Relaxed surfaces of InAl2SiBeN5 (P21)

Miller indices refer to the conventional cell with roughly a = 5.3 Å, b = 5.0 Å, c = 8.2 Å, beta = 109.1°. A slab's termination, or an adsorbate's site, needn't be the most stable one. Unless it was free, the lattice is the bulk crystal's, which may come from another functional.

A (10-1) slab (12 Al, 6 Be, 6 In, 30 N and 6 Si atoms), relaxed in r2SCAN:
60
Lattice="4.9854 0 0 0 8.1653 0 0 0 29.1226" pbc="T T F"
In 2.461 6.409 7.218
N 0.36 6.531 7.301
N 3.129 4.476 7.47
Al 4.845 4.835 7.831
N 0.788 0.994 8.525
Si 0.064 7.645 8.618
Be 2.39 1.058 8.762
N 3.247 7.71 8.807
Al 2.484 3.973 9.154
N 0.611 4.058 9.294
Al 0.015 2.296 9.599
N 3.11 2.27 9.628
N 0.743 6.806 10.087
Si 2.517 6.936 10.265
N 3.199 5.346 10.372
Be 4.982 5.215 10.522
Al 2.485 1.679 11.31
N 0.632 1.884 11.344
N 2.855 7.965 11.646
In 0.041 8.055 11.709
In 2.521 4.697 12.271
N 0.351 4.778 12.345
N 3.126 2.721 12.688
Al 4.98 2.913 12.74
Be 2.48 7.525 13.531
N 0.707 7.374 13.601
Si 0.028 5.788 13.746
N 3.24 5.912 13.935
Al 2.485 2.233 14.359
N 0.6 2.305 14.42
N 3.093 0.487 14.703
Al 4.978 0.558 14.764
N 0.747 5.045 15.188
Si 2.521 5.168 15.376
N 3.2 3.583 15.522
Be 4.973 3.432 15.591
N 0.633 0.07 16.435
Al 2.487 8.044 16.383
N 2.844 6.178 16.778
In 0.029 6.259 16.852
In 2.534 2.902 17.413
N 0.363 2.992 17.477
N 3.125 0.907 17.779
Al 4.978 1.112 17.813
Be 2.489 5.742 18.601
N 0.706 5.611 18.751
Si 0.024 4.02 18.858
N 3.236 4.151 19.035
N 0.617 0.522 19.495
Al 2.508 0.495 19.523
N 3.104 6.899 19.828
Al 4.977 6.984 19.969
N 0.755 3.246 20.315
Be 4.882 1.733 20.361
Si 2.557 3.311 20.505
N 3.281 1.798 20.598
Al 2.352 6.122 21.292
N 0.636 6.481 21.652
N 2.852 4.426 21.822
In 4.954 4.548 21.905

A (001) slab (8 Al, 4 Be, 4 In, 20 N and 4 Si atoms), relaxed in r2SCAN with the first 16 atoms held:
40
Lattice="4.9854 0 0 0 5.4174 0 0 0 28.3247" pbc="T T F"
Al 4.976 1.839 11.789
N 0.598 3.623 11.812
Al 2.484 3.576 11.902
N 3.121 1.833 12.002
N 0.629 0.867 13.236
Al 4.976 4.541 13.336
Al 2.484 0.861 13.449
N 3.091 4.495 13.426
Be 2.478 3.754 14.876
In 0.024 1.885 14.986
N 0.704 3.886 14.997
N 2.843 1.845 15.08
N 3.239 4.672 16.266
Si 2.519 0.859 16.492
Si 0.027 4.541 16.452
N 0.746 0.727 16.678
N 0.817 1.15 7.344
In 4.981 4.678 7.3
N 2.887 4.669 7.447
Be 2.391 0.838 7.534
N 3.264 1.975 8.506
Si 0.06 1.838 8.711
Si 2.542 3.585 8.741
N 0.762 3.451 8.926
N 0.347 0.87 10.169
N 3.197 4.21 10.245
In 2.528 0.807 10.267
Be 4.965 4.37 10.363
N 3.199 1.513 17.938
In 2.521 3.517 17.947
N 0.347 3.566 17.882
Be 4.971 1.648 18.035
N 0.612 0.904 19.496
Al 2.486 0.855 19.62
Al 0.002 4.55 19.589
N 3.124 4.544 19.716
Al 4.889 1.97 20.813
Al 2.399 3.434 20.972
N 0.635 3.589 21.029
N 3.131 1.811 21.054

A (100) slab (12 Al, 6 Be, 6 In, 30 N and 6 Si atoms), relaxed in r2SCAN:
60
Lattice="4.9854 0 0 0 8.1712 0 0 0 28.7408" pbc="T T F"
N 0.792 8.122 7.338
N 3.116 1.647 7.435
Be 2.394 0.214 7.464
Al 4.882 1.504 7.557
In 2.478 5.238 7.98
N 0.362 5.339 8.043
Si 0.065 7.004 8.383
N 3.251 7.2 8.483
Al 2.488 2.268 9.036
N 0.631 2.451 8.962
Al 4.975 4.125 9.433
N 3.119 3.946 9.499
N 0.744 7.321 10.04
Si 2.515 7.54 10.097
N 2.846 1.036 10.541
In 0.036 1.131 10.552
Al 2.478 4.608 11.127
N 0.596 4.687 11.134
N 3.198 6.385 11.19
Be 4.977 6.313 11.334
Be 2.483 1.852 12.272
N 0.707 1.785 12.443
N 3.092 3.469 12.488
Al 4.978 3.569 12.51
In 2.52 7.042 13.081
N 0.355 7.141 13.093
Si 0.03 0.629 13.547
N 3.243 0.85 13.608
N 0.63 4.245 14.12
Al 2.485 4.041 14.183
N 3.123 5.728 14.621
Al 4.978 5.932 14.558
N 0.75 0.952 15.133
Si 2.523 1.172 15.194
N 2.847 2.832 15.648
In 0.027 2.931 15.66
Al 2.485 6.404 16.231
N 3.2 0.017 16.298
N 0.599 6.504 16.253
Be 4.975 8.12 16.468
Be 2.484 3.66 17.406
N 0.706 3.588 17.551
N 3.089 5.286 17.607
Al 4.97 5.365 17.614
In 2.529 0.67 18.188
N 0.353 0.766 18.2
Si 0.022 2.433 18.644
N 3.236 2.652 18.701
N 0.627 6.026 19.242
Al 2.482 5.847 19.308
Al 4.981 7.704 19.705
N 3.124 7.521 19.779
N 0.758 2.773 20.258
Si 2.558 2.969 20.358
N 2.855 4.633 20.698
In 4.971 4.735 20.76
Al 2.389 0.298 21.184
N 0.623 0.155 21.306
Be 4.886 1.588 21.276
N 3.285 1.851 21.403

A (20-1) slab (16 Al, 8 Be, 8 In, 40 N and 8 Si atoms), relaxed in r2SCAN:
80
Lattice="4.9854 0 0 0 15.412 0 0 0 26.25" pbc="T T F"
In 2.469 6.096 7.234
N 0.368 6.234 7.268
N 0.79 9.116 7.514
Be 2.398 9.314 7.721
N 3.132 4.362 8.125
Si 0.063 7.718 8.129
Al 4.883 10.517 8.235
N 3.116 10.682 8.166
Al 4.848 4.818 8.337
N 3.249 7.858 8.278
N 0.744 7.473 9.8
Al 2.488 4.485 9.879
Si 2.524 7.656 9.923
Al 2.49 10.766 9.882
N 0.63 10.974 9.872
In 2.473 13.948 9.918
N 0.614 4.612 9.98
N 0.357 14.023 10.012
N 0.793 1.472 10.275
Be 2.388 1.623 10.488
N 3.202 6.189 10.557
Be 4.983 6.113 10.737
Si 0.069 0.081 10.885
N 3.113 3.045 10.899
Al 0.017 3.05 10.85
N 2.849 9.094 10.883
In 0.042 9.192 10.928
N 3.114 12.202 10.887
Al 4.973 12.397 10.887
N 3.251 0.218 11.053
N 0.635 3.234 12.623
In 2.534 6.206 12.571
N 0.361 6.312 12.605
N 0.744 15.209 12.551
Al 2.485 3.052 12.681
Al 2.475 12.285 12.65
N 0.592 12.358 12.688
Si 2.511 15.39 12.679
Be 2.486 9.295 12.828
N 0.705 9.193 12.935
N 3.198 13.934 13.315
Be 4.979 13.832 13.422
N 2.853 1.404 13.645
N 3.128 4.481 13.627
Al 4.978 4.663 13.569
Si 0.019 7.737 13.571
N 3.085 10.77 13.562
Al 4.967 10.843 13.6
In 0.041 1.509 13.679
N 3.237 7.918 13.699
N 0.759 7.497 15.197
In 2.534 13.936 15.322
N 0.621 4.67 15.351
Al 2.509 4.665 15.4
Si 2.561 7.635 15.365
Al 2.481 10.731 15.363
N 0.621 10.926 15.364
N 0.357 14.033 15.367
Be 2.491 1.603 15.513
N 0.709 1.526 15.693
Be 4.881 6.092 15.762
N 3.286 6.244 15.975
N 2.849 9.105 16.238
Si 0.031 0.06 16.327
N 3.107 3.103 16.27
In 4.965 9.179 16.332
Al 4.981 3.231 16.371
N 3.123 12.154 16.378
Al 4.983 12.361 16.368
N 3.237 0.242 16.45
Al 2.356 2.898 17.913
Al 2.39 12.611 18.015
N 0.756 15.269 17.972
N 0.639 3.354 18.125
N 0.624 12.445 18.084
Si 2.555 15.409 18.121
Be 4.89 13.813 18.529
N 3.283 14.011 18.736
N 2.86 1.481 18.982
In 4.962 1.619 19.016

A (30-4) slab (28 Al, 14 Be, 14 In, 70 N and 14 Si atoms), relaxed in r2SCAN with the first 60 atoms held:
140
Lattice="4.9854 0 0 0 26.7797 0 0 0 26.9128" pbc="T T F"
N 0.746 14.113 11.65
Be 4.971 12.45 11.741
N 3.197 12.621 11.689
N 3.121 1.562 11.847
Al 2.484 8.819 11.836
Al 2.484 19.533 11.843
N 0.35 3.647 11.933
In 2.517 3.586 11.851
N 2.843 6.914 11.862
In 0.024 6.975 11.944
N 0.629 8.999 11.948
Si 2.519 14.208 11.857
N 3.091 17.754 11.867
N 0.598 19.587 11.928
Si 0.027 23.134 11.938
Al 4.976 1.743 11.959
Al 4.976 17.809 11.952
N 3.239 23.228 12.145
N 0.704 24.72 12.107
Be 2.478 24.891 12.054
N 3.197 20.636 13.247
N 0.746 22.129 13.209
Be 4.971 20.465 13.3
Al 2.484 0.768 13.402
N 3.121 9.577 13.406
In 2.517 11.601 13.41
N 2.843 14.929 13.421
Al 2.484 16.834 13.395
Si 2.519 22.223 13.416
N 3.091 25.769 13.426
N 0.598 0.823 13.487
Si 0.027 4.369 13.497
Al 4.976 9.758 13.518
N 0.35 11.662 13.492
In 0.024 14.99 13.503
N 0.629 17.015 13.507
Al 4.976 25.824 13.511
Be 2.478 6.127 13.613
N 3.239 4.463 13.704
N 0.704 5.955 13.665
N 3.197 1.872 14.806
N 0.746 3.364 14.768
Be 4.971 1.7 14.859
Si 2.519 3.458 14.975
N 3.091 7.004 14.984
N 0.598 8.838 15.046
Al 2.484 8.783 14.961
N 3.121 17.592 14.964
In 2.517 19.616 14.969
N 2.843 22.944 14.98
Al 2.484 24.849 14.954
Al 4.976 7.059 15.07
Si 0.027 12.384 15.056
Al 4.976 17.773 15.077
N 0.35 19.677 15.051
In 0.024 23.005 15.062
N 0.629 25.03 15.066
N 0.704 13.97 15.224
Be 2.478 14.142 15.172
N 3.239 12.478 15.263
N 3.121 4.317 7.078
In 2.454 6.263 7.202
N 0.354 6.362 7.307
N 0.815 0.651 7.452
Al 4.837 4.6 7.49
N 3.296 25.986 7.565
Si 4.963 26.022 7.603
Be 2.44 0.655 7.671
N 0.774 24.781 8.53
Al 2.48 3.498 8.631
Al 0.001 1.785 8.747
N 3.125 12.332 8.655
N 3.316 23.424 8.693
Si 2.57 24.917 8.744
N 3.101 1.736 8.756
N 0.605 3.552 8.774
Si 0.058 7.191 8.821
In 2.455 14.279 8.768
N 0.354 14.386 8.874
N 3.242 7.214 9.024
N 0.785 8.691 9.012
Be 4.854 23.391 9.021
Al 4.843 12.617 9.064
Be 2.385 8.716 9.245
N 3.191 4.59 10.104
N 0.735 6.079 10.1
Be 4.972 4.442 10.217
Al 2.486 11.513 10.21
In 2.518 22.236 10.153
Al 2.471 0.823 10.296
Si 2.508 6.172 10.304
N 3.107 9.741 10.32
Al 0.014 9.764 10.319
N 0.606 11.556 10.348
N 3.116 20.272 10.275
N 2.807 25.718 10.333
N 0.616 1.026 10.363
Si 0.057 15.234 10.384
N 0.369 22.39 10.363
In 4.976 25.802 10.464
N 3.238 15.244 10.578
N 0.76 16.741 10.6
Al 4.832 20.566 10.597
Be 2.364 16.752 10.798
Be 4.854 9.846 16.116
Al 2.349 5.981 16.313
N 3.252 9.851 16.315
N 0.744 11.346 16.336
In 2.419 0.92 16.539
N 0.313 1 16.48
N 2.855 4.199 16.505
Si 2.55 11.359 16.529
In 0.003 4.19 16.647
N 0.604 6.195 16.648
N 3.097 15.036 16.566
Al 2.505 16.829 16.593
N 0.612 16.851 16.596
Si 0.014 20.416 16.607
N 3.123 25.673 16.558
Al 4.977 15.079 16.702
Be 2.468 22.108 16.664
Al 4.983 25.905 16.657
N 3.224 20.508 16.813
N 0.699 21.991 16.807
Be 4.873 17.873 17.671
Al 2.349 13.977 17.849
N 3.272 17.9 17.906
N 0.741 19.374 17.892
Al 2.349 24.666 17.851
N 2.844 12.207 18.04
In 4.946 12.317 18.143
Si 2.542 19.398 18.094
N 3.102 23.034 18.128
N 0.605 24.856 18.059
N 0.631 14.262 18.259
Al 4.971 23.149 18.282
Al 2.322 21.995 19.411
N 2.835 20.24 19.601
In 4.933 20.348 19.696
N 0.613 22.294 19.828
